Relaxed surfaces of ThS2 (P-3m1)

Miller indices refer to the conventional cell with roughly a = 4.1 Å, c = 5.7 Å. A slab's termination, or an adsorbate's site, needn't be the most stable one. Unless it was free, the lattice is the bulk crystal's, which may come from another functional.

A (0001) slab (6 S and 3 Th atoms), relaxed in r2SCAN+rVV10:
9
Lattice="4.2202 0 0 -2.1101 3.6548 0 0 0 29.9458" pbc="T T F"
S 2.11 1.218 7.794
Th 0 0 9.158
S 0 2.437 10.523
S 2.11 1.218 13.609
Th 0 0 14.973
S 0 2.437 16.337
S 2.11 1.218 19.422
Th 0 0 20.787
S 0 2.437 22.152
